Relaxed structures: P63/mmc Lu(0001) on Fm-3m HfB12(111)

9 cells of Lu(0001) on 4 of HfB12(111), with [2-1-10] along [10-1]; the film is strained by −0.8% and −0.8% in the plane and +0.6% along its normal. The learned potential PET-MAD placed the film on the substrate, for up to three pairs of terminations. DFT then relaxed up to 6 Å on each side of the interface, with the rest of the substrate held and the rest of the film rigid, and the same atoms of each slab alone.

The interface (B144Hf12Lu45), relaxed in r2SCAN+rVV10:
201
Lattice="10.4137 0 0 -5.2068 9.0185 0 0 0 38.4" pbc="T T F"
B 2.607 0.581 7.075
B 7.814 0.581 7.075
B 1.802 1.966 7.078
B 3.405 1.969 7.076
B 7.009 1.966 7.078
B 8.612 1.969 7.076
B 0.004 5.09 7.075
B 5.211 5.09 7.075
B -0.801 6.475 7.078
B 0.801 6.478 7.076
B 4.406 6.475 7.078
B 6.008 6.478 7.076
Hf 5.2 0.007 7.964
Hf 10.407 0.007 7.964
Hf 2.597 4.516 7.964
Hf 7.804 4.516 7.964
B -0.868 2.506 8.328
B 0.868 2.508 8.326
B 4.339 2.506 8.328
B 6.075 2.508 8.326
B 0.001 4.012 8.326
B 5.208 4.012 8.326
B -3.472 7.016 8.328
B -1.735 7.017 8.326
B 1.735 7.016 8.328
B 3.471 7.017 8.326
B -2.602 8.521 8.326
B 2.605 8.521 8.326
B 1.719 0.025 9.793
B 3.486 0.025 9.795
B 6.925 0.025 9.793
B 8.693 0.025 9.795
B 0.879 1.478 9.792
B 4.325 1.479 9.794
B 6.086 1.478 9.792
B 9.532 1.479 9.794
B 1.763 3.007 9.794
B 3.441 3.008 9.795
B 6.97 3.007 9.794
B 8.648 3.008 9.795
B -0.885 4.534 9.793
B 0.883 4.534 9.795
B 4.322 4.534 9.793
B 6.09 4.534 9.795
B -1.724 5.987 9.792
B 1.722 5.988 9.794
B 3.482 5.987 9.792
B 6.929 5.988 9.794
B -0.84 7.517 9.794
B 0.838 7.517 9.795
B 4.367 7.517 9.794
B 6.045 7.517 9.795
B 0.001 1.986 11.24
B 5.207 1.986 11.24
B -0.883 3.517 11.241
B 0.884 3.517 11.242
B 4.324 3.517 11.241
B 6.091 3.517 11.242
B -2.603 6.496 11.24
B 2.604 6.496 11.24
B -3.487 8.026 11.241
B -1.72 8.026 11.242
B 1.72 8.026 11.241
B 3.487 8.026 11.242
Hf 2.603 1.503 11.917
Hf 7.81 1.503 11.917
Hf 0 6.012 11.917
Hf 5.207 6.012 11.917
B 0 1.021 12.599
B 5.207 1.021 12.599
B -1.719 3.999 12.599
B 1.719 3.999 12.599
B 3.487 3.999 12.599
B 6.926 3.999 12.599
B -2.603 5.53 12.599
B 2.603 5.53 12.599
B -4.323 8.508 12.599
B -0.884 8.508 12.599
B 0.884 8.508 12.599
B 4.323 8.508 12.599
B 1.768 0 14.043
B 3.439 0 14.043
B 6.975 0 14.043
B 8.646 0 14.043
B -0.884 1.531 14.043
B 0.884 1.531 14.043
B 4.323 1.531 14.043
B 6.091 1.531 14.043
B -1.719 2.978 14.043
B 1.719 2.978 14.043
B 3.487 2.978 14.043
B 6.926 2.978 14.043
B -0.835 4.509 14.043
B 0.835 4.509 14.043
B 4.372 4.509 14.043
B 6.042 4.509 14.043
B -3.488 6.04 14.043
B -1.719 6.04 14.043
B 1.719 6.04 14.043
B 3.487 6.04 14.043
B -4.323 7.487 14.043
B -0.884 7.487 14.043
B 0.884 7.487 14.043
B 4.323 7.487 14.043
B 0.894 0.516 15.489
B 4.311 0.516 15.491
B 6.082 0.497 15.452
B 9.537 0.506 15.459
B 2.606 3.477 15.489
B 1.728 5.014 15.459
B 3.472 5.019 15.457
B 0.008 8.012 15.451
B 5.2 8.013 15.457
B 7.79 3.481 15.572
B -1.723 5.041 15.571
B 6.902 5.033 15.574
Hf 5.092 2.922 16.102
Hf -2.589 7.656 16.102
Hf 0.118 2.937 16.174
Hf 2.637 7.496 16.525
B 6.957 0.919 16.799
B 8.683 0.95 16.805
B 0.915 5.534 16.803
B 4.294 5.542 16.803
B 0.08 7.045 16.798
B 5.157 7.038 16.802
B 1.714 0.992 16.889
B 3.501 0.981 16.893
B 2.608 2.529 16.889
B 7.745 2.493 17.008
B 6.073 5.514 17.013
B -0.89 5.575 17.005
B -0.852 1.565 18.137
B 6.132 1.595 18.12
B 0.82 4.464 18.132
B 4.466 4.468 18.115
B -4.239 7.424 18.112
B -0.918 7.422 18.12
B -3.469 8.962 18.35
B 6.932 0.014 18.353
B 8.741 0.021 18.361
B 0.848 1.463 18.391
B 4.419 1.478 18.363
B 1.758 3.04 18.382
B 3.519 3.035 18.357
B 1.747 5.945 18.363
B 3.501 5.95 18.357
B 0.851 7.517 18.351
B 4.408 7.52 18.358
B -1.67 8.963 18.372
B -1.718 2.984 18.546
B -0.84 4.507 18.545
B 7.014 2.968 18.636
B 6.107 4.53 18.601
B -1.669 5.97 18.629
B 6.94 5.973 18.603
Lu 2.625 7.501 20.12
Lu 2.616 1.494 20.248
Lu -2.576 4.495 20.401
Lu 6.034 1.452 20.466
Lu 9.525 1.467 20.468
Lu 0.898 4.505 20.46
Lu 4.317 4.505 20.459
Lu -0.827 7.543 20.467
Lu -4.335 7.557 20.456
Lu 2.616 5.53 23.229
Lu -2.572 8.545 23.249
Lu 0.92 8.516 23.231
Lu 4.348 8.507 23.233
Lu 0.884 2.498 23.255
Lu 4.333 2.509 23.258
Lu 7.813 2.512 23.279
Lu -0.857 5.517 23.278
Lu 6.092 5.517 23.273
Lu -0.847 1.501 25.953
Lu 2.624 1.501 25.953
Lu 6.096 1.501 25.953
Lu -2.582 4.507 25.953
Lu 0.889 4.507 25.953
Lu 4.36 4.507 25.953
Lu -4.318 7.513 25.953
Lu -0.847 7.513 25.953
Lu 2.624 7.513 25.953
Lu 0.885 2.504 28.681
Lu 4.357 2.504 28.681
Lu 7.828 2.504 28.681
Lu -0.85 5.51 28.681
Lu 2.621 5.51 28.681
Lu 6.092 5.51 28.681
Lu -2.586 8.516 28.681
Lu 0.885 8.516 28.681
Lu 4.357 8.516 28.681
Lu -0.851 1.49 31.326
Lu 2.621 1.49 31.326
Lu 6.092 1.49 31.326
Lu -2.586 4.497 31.326
Lu 0.885 4.497 31.326
Lu 4.356 4.497 31.326
Lu -4.322 7.503 31.326
Lu -0.851 7.503 31.326
Lu 2.621 7.503 31.326

The strained slab of P63/mmc Lu(0001) alone (Lu45), relaxed in r2SCAN+rVV10:
45
Lattice="10.4137 0 0 -5.2068 9.0185 0 0 0 24" pbc="T T F"
Lu -0.85 1.502 6.512
Lu 2.621 1.502 6.512
Lu 6.092 1.502 6.512
Lu -2.586 4.509 6.512
Lu 0.885 4.509 6.512
Lu 4.357 4.509 6.512
Lu -4.321 7.515 6.512
Lu -0.85 7.515 6.512
Lu 2.621 7.515 6.512
Lu 0.872 2.513 9.239
Lu 4.343 2.513 9.239
Lu 7.814 2.513 9.239
Lu -0.864 5.519 9.239
Lu 2.608 5.519 9.239
Lu 6.079 5.519 9.239
Lu -2.599 8.525 9.239
Lu 0.872 8.525 9.239
Lu 4.343 8.525 9.239
Lu -0.865 1.511 12
Lu 2.606 1.511 12
Lu 6.078 1.511 12
Lu -2.6 4.517 12
Lu 0.871 4.517 12
Lu 4.342 4.517 12
Lu -4.336 7.524 12
Lu -0.865 7.524 12
Lu 2.606 7.524 12
Lu 0.867 2.514 14.728
Lu 4.339 2.514 14.728
Lu 7.81 2.514 14.728
Lu -0.868 5.52 14.728
Lu 2.603 5.52 14.728
Lu 6.074 5.52 14.728
Lu -2.604 8.526 14.728
Lu 0.867 8.526 14.728
Lu 4.339 8.526 14.728
Lu 2.602 1.5 17.373
Lu 6.074 1.5 17.373
Lu 9.545 1.5 17.373
Lu 0.867 4.507 17.373
Lu 4.338 4.507 17.373
Lu 7.809 4.507 17.373
Lu -0.869 7.513 17.373
Lu 2.602 7.513 17.373
Lu 6.074 7.513 17.373

The interface (B144Hf12Lu45), relaxed in r2SCAN+rVV10:
201
Lattice="10.4137 0 0 -5.2068 9.0185 0 0 0 38.4" pbc="T T F"
B 0.519 1.277 7.045
B 5.726 1.277 7.045
B -1.231 4.288 7.034
B 3.976 4.288 7.034
B -2.084 5.786 7.045
B 3.122 5.786 7.045
B -3.834 8.797 7.034
B 1.373 8.797 7.034
B 4.021 1.313 7.334
B 9.228 1.313 7.334
B 1.418 5.822 7.334
B 6.625 5.822 7.334
B 1.444 2.669 7.42
B 6.651 2.669 7.42
B 3.189 2.789 7.359
B 8.396 2.789 7.359
B 0.443 4.391 7.399
B 5.65 4.391 7.399
B -1.16 7.178 7.42
B 4.047 7.178 7.42
B 0.586 7.298 7.359
B 5.793 7.298 7.359
B -2.161 8.9 7.399
B 3.046 8.9 7.399
B 0.035 1.965 8.663
B 5.242 1.965 8.663
B -0.87 3.58 8.667
B 4.337 3.58 8.667
B -2.569 6.474 8.663
B 2.638 6.474 8.663
B -3.473 8.089 8.667
B 1.734 8.089 8.667
B 0.853 3.489 8.802
B 6.06 3.489 8.802
B -1.751 7.998 8.802
B 3.456 7.998 8.802
Hf 2.595 1.493 9.563
Hf 7.802 1.493 9.563
Hf -0.009 6.002 9.563
Hf 5.198 6.002 9.563
B 0 1.025 10.081
B 5.207 1.025 10.081
B -1.711 4.015 10.082
B 1.728 3.997 10.12
B 3.496 4.015 10.082
B 6.935 3.997 10.12
B -2.603 5.534 10.081
B 2.604 5.534 10.081
B -4.315 8.524 10.082
B -0.875 8.507 10.12
B 0.892 8.524 10.082
B 4.332 8.507 10.12
B 1.768 0 11.546
B 3.439 0 11.546
B 6.975 0 11.546
B 8.646 0 11.546
B -0.884 1.531 11.546
B 0.884 1.531 11.546
B 4.323 1.531 11.546
B 6.091 1.531 11.546
B -1.719 2.978 11.546
B 1.719 2.978 11.546
B 3.487 2.978 11.546
B 6.926 2.978 11.546
B -0.835 4.509 11.546
B 0.835 4.509 11.546
B 4.372 4.509 11.546
B 6.042 4.509 11.546
B -3.488 6.04 11.546
B -1.719 6.04 11.546
B 1.719 6.04 11.546
B 3.487 6.04 11.546
B -4.323 7.487 11.546
B -0.884 7.487 11.546
B 0.884 7.487 11.546
B 4.323 7.487 11.546
B 0.884 0.51 12.989
B 4.323 0.51 12.989
B 6.091 0.51 12.989
B 9.53 0.51 12.989
B 2.603 3.488 12.989
B 7.81 3.488 12.989
B -1.719 5.02 12.989
B 1.719 5.02 12.989
B 3.487 5.02 12.989
B 6.926 5.02 12.989
B 0 7.998 12.989
B 5.207 7.998 12.989
Hf 0 3.006 13.671
Hf 5.207 3.006 13.671
Hf -2.603 7.515 13.671
Hf 2.603 7.515 13.671
B 1.729 0.992 14.335
B 3.488 0.99 14.33
B 6.929 1.015 14.346
B 8.697 1.016 14.338
B 2.611 2.513 14.335
B 0.865 5.487 14.338
B 4.353 5.486 14.346
B -0.019 7.013 14.343
B 5.232 7.011 14.346
B 7.813 2.541 14.388
B -0.901 5.488 14.387
B 6.119 5.483 14.388
B -0.837 1.493 15.79
B 0.844 1.506 15.771
B 4.358 1.508 15.764
B 6.041 1.496 15.797
B 1.712 3.012 15.766
B 3.49 3.019 15.768
B 0.885 4.478 15.782
B 4.321 4.478 15.793
B 1.769 5.997 15.758
B 3.441 5.997 15.766
B -4.325 7.537 15.793
B -0.884 7.537 15.793
B 0.875 7.546 15.756
B 4.332 7.545 15.765
B -3.477 8.987 15.764
B -1.737 8.99 15.759
B 1.706 8.99 15.754
B 3.496 8.992 15.753
B -1.72 3.022 15.872
B 6.934 3.023 15.889
B -0.881 4.478 15.865
B 6.09 4.483 15.885
B -3.445 6.003 15.885
B -1.76 6.001 15.889
B 7.799 0.278 17.274
B 2.596 0.476 17.256
B 6.882 1.915 17.324
B 8.717 1.917 17.31
B 1.704 2.017 17.267
B 3.484 2.014 17.256
B 0.084 5.01 17.306
B 5.101 5.009 17.325
B -0.826 6.6 17.322
B 1.051 6.622 17.275
B 4.144 6.625 17.284
B 6.022 6.593 17.324
Hf 0.116 0.066 17.576
Hf 5.084 0.058 17.576
Hf 2.588 4.358 17.576
Hf -2.54 4.48 17.828
B 2.604 6.544 18.34
B 1.763 7.994 18.328
B 3.44 7.989 18.339
B -0.812 2.409 18.679
B 5.99 2.388 18.691
B 0.928 2.471 18.741
B 4.259 2.456 18.728
B 0.098 4 18.674
B 5.049 3.991 18.694
B -3.535 7.145 18.692
B -1.68 7.133 18.69
B -2.6 8.601 18.729
Lu 7.808 0.96 19.756
Lu 0.466 6.277 19.763
Lu 4.749 6.271 19.767
Lu 0.901 0.512 20.543
Lu 4.336 0.502 20.553
Lu 2.61 3.484 20.553
Lu -0.736 3.424 20.903
Lu 5.948 3.426 20.911
Lu -2.602 6.668 20.911
Lu 2.613 5.502 23.282
Lu 0.874 8.524 23.285
Lu 4.362 8.529 23.279
Lu 7.816 2.452 23.442
Lu -0.813 5.538 23.439
Lu 6.029 5.542 23.433
Lu 0.93 2.478 23.485
Lu 4.291 2.475 23.489
Lu -2.592 8.586 23.486
Lu 0.873 0.507 26.122
Lu 4.344 0.507 26.122
Lu 7.815 0.507 26.122
Lu -0.863 3.513 26.122
Lu 2.608 3.513 26.122
Lu 6.08 3.513 26.122
Lu -2.599 6.519 26.122
Lu 0.873 6.519 26.122
Lu 4.344 6.519 26.122
Lu 0.87 2.509 28.85
Lu 4.342 2.509 28.85
Lu 7.813 2.509 28.85
Lu -0.865 5.515 28.85
Lu 2.606 5.515 28.85
Lu 6.077 5.515 28.85
Lu -2.601 8.521 28.85
Lu 0.87 8.521 28.85
Lu 4.342 8.521 28.85
Lu 0.88 0.498 31.495
Lu 4.351 0.498 31.495
Lu 7.822 0.498 31.495
Lu -0.856 3.505 31.495
Lu 2.616 3.505 31.495
Lu 6.087 3.505 31.495
Lu -2.591 6.511 31.495
Lu 0.88 6.511 31.495
Lu 4.351 6.511 31.495
